Relaxed crystal structures

CsAuSi (P63/mmc), relaxed in r2SCAN:
{"group": "P6_3/mmc", "cell": {"a": 10.512, "c": 7.296}, "sites": [["Cs", "6h", 0.1837, 0.3674, 0.75], ["Au", "6g", 0.5, 0, 0], ["Si", "6h", 0.4099, 0.8198, 0.25]]}

SiPo2 (P21/c), relaxed in r2SCAN:
{"group": "P2_1/c", "cell": {"a": 8.921, "b": 9.247, "c": 16.509, "beta": 104.31}, "sites": [["Si", "4e", 0.0577, 0.1327, 0.3369], ["Si", "4e", 0.2067, 0.127, 0.6679], ["Si", "4e", 0.3615, 0.1312, 0.0007], ["Po", "4e", 0.065, 0.1275, 0.9244], ["Po", "4e", 0.0868, 0.6184, 0.9152], ["Po", "4e", 0.2305, 0.618, 0.2529], ["Po", "4e", 0.2804, 0.1331, 0.2564], ["Po", "4e", 0.4189, 0.1179, 0.5796], ["Po", "4e", 0.4376, 0.6044, 0.5941]]}

Si3Te5S (P21/c), relaxed in r2SCAN:
{"group": "P2_1/c", "cell": {"a": 8.444, "b": 8.51, "c": 16.891, "beta": 102.48}, "sites": [["Si", "4e", 0.0689, 0.1383, 0.3392], ["Si", "4e", 0.2, 0.1335, 0.6604], ["Si", "4e", 0.38, 0.1164, -0.0001], ["Te", "4e", 0.09, 0.1107, 0.9216], ["Te", "4e", 0.0935, 0.6215, 0.9138], ["Te", "4e", 0.2275, 0.6302, 0.2299], ["Te", "4e", 0.2737, 0.1277, 0.2496], ["Te", "4e", 0.4221, 0.1309, 0.5796], ["S", "4e", 0.4315, 0.5988, 0.5679]]}

Si3Te5Se (P21/c), relaxed in r2SCAN:
{"group": "P2_1/c", "cell": {"a": 8.51, "b": 9.016, "c": 15.938, "beta": 103.11}, "sites": [["Si", "4e", 0.057, 0.1403, 0.3313], ["Si", "4e", 0.1958, 0.1306, 0.6717], ["Si", "4e", 0.3619, 0.1297, 0.0017], ["Te", "4e", 0.067, 0.1314, 0.9242], ["Te", "4e", 0.0962, 0.6082, 0.9066], ["Te", "4e", 0.2333, 0.6158, 0.2495], ["Se", "4e", 0.2514, 0.1536, 0.2512], ["Te", "4e", 0.4134, 0.1304, 0.5862], ["Te", "4e", 0.4266, 0.6087, 0.5874]]}
